Trigonal Pt3AuAs8 from first principles

This crystal was built from Pt3AuSb8 (R-3; itself a constructed crystal) by replacing Sb by As.

Method
VASP relaxed the cell in r2SCAN, with PBE PAW potentials (As, Pt, Au), a 450 eV cutoff, Gaussian smearing of 0.1 eV. A copy was also relaxed with the machine-learned potential PET-MAD-S 1.6.

Computing times, on virtual CPUs of a shared AMD EPYC server
Method | k-points | One run
r2SCAN (VASP) | 5×5×5 | 4 min on 2 CPUs
PET-MAD-S 1.6 | n/a | under 1 s on 1 CPU
One run is the wall time to compute the 12-atom cell from scratch, at fixed geometry with those k-points, plus any analysis of its bands, orbitals and charges, which differs between methods.

The density of states is a broadened average over interpolated bands, and can be 20% or more from the value at the Fermi level itself.

Structure
data_Pt3AuAs8
_symmetry_space_group_name_H-M 'R-3'
_symmetry_Int_Tables_number 148
_cell_length_a 8.566
_cell_length_b 8.566
_cell_length_c 10.56
_cell_angle_alpha 90
_cell_angle_beta 90
_cell_angle_gamma 120
loop_
_atom_site_label
_atom_site_fract_x
_atom_site_fract_y
_atom_site_fract_z
As1 0 0 0.1156
As2 0.0723 0.6555 0.0361
Pt1 0 0.5 0.5
Au1 0 0 0.5

Stability
At 0 K, PET-MAD-S 1.6 finds no imaginary vibration at the zone centre.

Properties
Property | r2SCAN | PET-MAD-S 1.6
Formation energy (eV/atom) | −0.436 | −0.446
Volume per atom (Å³) | 18.64 | 18.72
Bulk modulus (GPa) | n/a | 118
Density of states within 0.4 eV of E_F (states/eV per atom) | 0.30 | n/a

It has no band gap in r2SCAN, and the states at the Fermi level are mainly As p and Pt d.